Relaxed structures: P63mc BeO(11-20) on Pa-3 RuTe2(100)

2 cells of BeO(11-20) on 1 of RuTe2(100), with [1-10-1] along [010]; the film is strained by +3.9% and −2.6% in the plane and +0.2% along its normal. The learned potential PET-MAD placed the film on the substrate, for up to three pairs of terminations. DFT then relaxed up to 6 Å on each side of the interface, with the rest of the substrate held and the rest of the film rigid, and the same atoms of each slab alone.

The interface (48 Be, 48 O, 14 Ru and 28 Te atoms), relaxed in r2SCAN+rVV10:
138
Lattice="6.4169 0 0 0 6.4169 0 0 0 51.2" pbc="T T F"
Te 5.562 2.361 6.658
Te 4.054 5.566 6.657
Ru 6.342 0.066 7.627
Ru 3.275 3.271 7.627
Te 2.391 0.839 8.209
Te 0.813 4.051 8.204
Te 5.585 0.839 9.896
Te 4.038 4.048 9.894
Ru 6.411 3.206 10.682
Ru 3.214 6.415 10.682
Te 2.395 2.395 11.496
Te 0.814 5.603 11.496
Te 5.603 2.395 13.077
Te 4.022 5.603 13.077
Ru 0 0 13.891
Ru 3.208 3.208 13.891
Te 2.395 0.814 14.705
Te 0.814 4.022 14.705
Te 5.603 0.814 16.285
Te 4.022 4.022 16.285
Ru 3.208 0 17.099
Ru 0 3.208 17.099
Te 2.395 2.395 17.913
Te 0.814 5.603 17.913
Te 5.603 2.395 19.494
Te 4.022 5.603 19.494
Ru 0 0 20.308
Ru 3.208 3.208 20.308
Te 2.395 0.814 21.122
Te 0.814 4.022 21.122
Te 5.604 0.799 22.695
Te 4.03 4.007 22.695
Ru 0.007 3.191 23.512
Ru 3.213 6.399 23.514
Te 2.394 2.36 24.315
Te 0.832 5.563 24.305
Te 5.61 2.335 25.933
Te 4.043 5.546 25.935
Ru 3.173 3.125 26.593
Ru 0.063 6.328 26.576
Te 2.412 0.821 27.483
Te 0.815 4.024 27.509
O 0.838 1.692 29.95
O 4.637 2.295 29.914
O 4.057 4.923 29.909
Be 6.113 2.739 30.038
O 1.422 5.497 29.988
Be 2.904 5.958 30.03
Be 3.65 3.458 30.106
Be 0.43 0.236 30.159
O 5.71 0.092 31.239
O 3.045 0.625 31.22
Be 4.507 1.301 31.185
Be 1.85 1.833 31.202
O 2.517 3.3 31.222
O 6.248 3.827 31.222
Be 1.302 4.494 31.219
Be 5.046 5.043 31.189
Be 0.236 0.216 32.615
O 0.918 1.695 32.589
O 4.642 2.216 32.584
Be 6.12 2.892 32.592
Be 3.449 3.425 32.604
O 4.123 4.903 32.582
O 1.433 5.423 32.599
Be 2.915 6.102 32.591
O 5.722 0.09 33.936
O 3.04 0.612 33.93
Be 4.516 1.29 33.928
Be 1.843 1.818 33.931
O 2.517 3.298 33.932
O 6.246 3.82 33.93
Be 1.309 4.496 33.934
Be 5.048 5.026 33.928
Be 0.24 0.215 35.277
O 0.914 1.694 35.277
O 4.641 2.215 35.276
Be 6.125 2.889 35.277
Be 3.448 3.424 35.277
O 4.122 4.903 35.277
O 1.432 5.423 35.276
Be 2.916 6.098 35.277
O 5.727 0.09 36.624
O 3.037 0.611 36.624
Be 4.52 1.285 36.624
Be 1.844 1.819 36.625
O 2.518 3.299 36.624
O 6.245 3.819 36.624
Be 1.312 4.493 36.624
Be 5.053 5.028 36.625
Be 0.24 0.215 37.972
O 0.914 1.694 37.972
O 4.641 2.215 37.971
Be 6.125 2.889 37.971
Be 3.448 3.424 37.972
O 4.122 4.903 37.972
O 1.432 5.423 37.971
Be 2.916 6.098 37.971
O 5.727 0.09 39.319
O 3.037 0.611 39.319
Be 4.52 1.285 39.319
Be 1.844 1.819 39.319
O 2.518 3.299 39.319
O 6.245 3.819 39.319
Be 1.312 4.493 39.319
Be 5.053 5.028 39.319
Be 0.24 0.215 40.667
O 0.914 1.694 40.667
O 4.641 2.215 40.666
Be 6.125 2.889 40.666
Be 3.448 3.424 40.667
O 4.122 4.903 40.667
O 1.432 5.423 40.666
Be 2.916 6.098 40.666
O 5.73 0.092 42.005
O 3.037 0.606 42.005
Be 4.519 1.282 41.99
Be 1.847 1.818 41.991
O 2.522 3.3 42.005
O 6.246 3.814 42.005
Be 1.31 4.49 41.99
Be 5.056 5.026 41.991
Be 0.242 0.227 43.395
O 0.912 1.693 43.366
O 4.641 2.215 43.367
Be 6.108 2.883 43.393
Be 3.45 3.436 43.395
O 4.12 4.902 43.366
O 1.432 5.423 43.367
Be 2.9 6.091 43.393
Be 4.492 1.077 44.482
Be 2.049 1.842 44.481
Be 1.284 4.285 44.482
Be 5.258 5.051 44.481
O 5.665 0.103 44.66
O 3.024 0.669 44.657
O 2.457 3.311 44.66
O 6.232 3.878 44.657

The strained slab of P63mc BeO(11-20) alone (48 Be and 48 O atoms), relaxed in r2SCAN+rVV10:
96
Lattice="6.4169 0 0 0 6.4169 0 0 0 28" pbc="T T F"
O 0.869 1.643 6.63
O 4.648 2.213 6.63
O 4.077 4.851 6.63
O 1.439 5.422 6.63
Be 0.461 0.175 6.802
Be 6.116 2.621 6.802
Be 3.67 3.383 6.803
Be 2.907 5.829 6.802
O 5.743 0.028 7.924
O 3.054 0.548 7.923
Be 4.519 1.221 7.889
Be 1.861 1.771 7.889
O 2.534 3.236 7.924
O 6.263 3.756 7.923
Be 1.311 4.429 7.889
Be 5.069 4.98 7.889
Be 0.255 0.153 9.302
O 0.934 1.632 9.289
O 4.658 2.148 9.288
Be 6.137 2.827 9.301
Be 3.463 3.361 9.302
O 4.142 4.841 9.289
O 1.449 5.357 9.289
Be 2.929 6.035 9.301
O 5.741 0.028 10.633
O 3.054 0.548 10.633
Be 4.533 1.224 10.629
Be 1.858 1.757 10.629
O 2.533 3.236 10.633
O 6.263 3.757 10.633
Be 1.325 4.433 10.629
Be 5.066 4.965 10.629
Be 0.255 0.152 11.976
O 0.93 1.631 11.976
O 4.656 2.152 11.976
Be 6.14 2.826 11.976
Be 3.464 3.361 11.976
O 4.138 4.84 11.976
O 1.448 5.36 11.976
Be 2.932 6.035 11.976
O 5.742 0.027 13.324
O 3.052 0.548 13.323
Be 4.536 1.222 13.323
Be 1.86 1.756 13.324
O 2.534 3.236 13.324
O 6.261 3.756 13.323
Be 1.327 4.43 13.323
Be 5.068 4.965 13.324
Be 0.255 0.152 14.671
O 0.93 1.631 14.671
O 4.656 2.152 14.671
Be 6.14 2.826 14.671
Be 3.464 3.361 14.671
O 4.138 4.84 14.671
O 1.448 5.36 14.671
Be 2.932 6.035 14.671
O 5.742 0.027 16.018
O 3.052 0.548 16.018
Be 4.536 1.222 16.018
Be 1.86 1.756 16.019
O 2.534 3.236 16.018
O 6.261 3.756 16.018
Be 1.327 4.43 16.018
Be 5.068 4.965 16.019
Be 0.255 0.152 17.366
O 0.93 1.631 17.366
O 4.656 2.152 17.365
Be 6.14 2.826 17.365
Be 3.464 3.361 17.366
O 4.138 4.84 17.366
O 1.448 5.36 17.365
Be 2.932 6.035 17.365
O 5.746 0.029 18.704
O 3.053 0.543 18.704
Be 4.535 1.218 18.689
Be 1.863 1.755 18.69
O 2.538 3.237 18.704
O 6.261 3.752 18.704
Be 1.326 4.427 18.689
Be 5.072 4.963 18.69
Be 0.258 0.164 20.095
O 0.927 1.63 20.065
O 4.656 2.152 20.066
Be 6.124 2.82 20.093
Be 3.466 3.373 20.095
O 4.136 4.839 20.065
O 1.448 5.36 20.066
Be 2.915 6.028 20.093
Be 4.508 1.014 21.182
Be 2.065 1.779 21.181
Be 1.3 4.222 21.182
Be 5.274 4.988 21.181
O 5.681 0.04 21.36
O 3.04 0.607 21.356
O 2.472 3.248 21.36
O 6.248 3.815 21.356
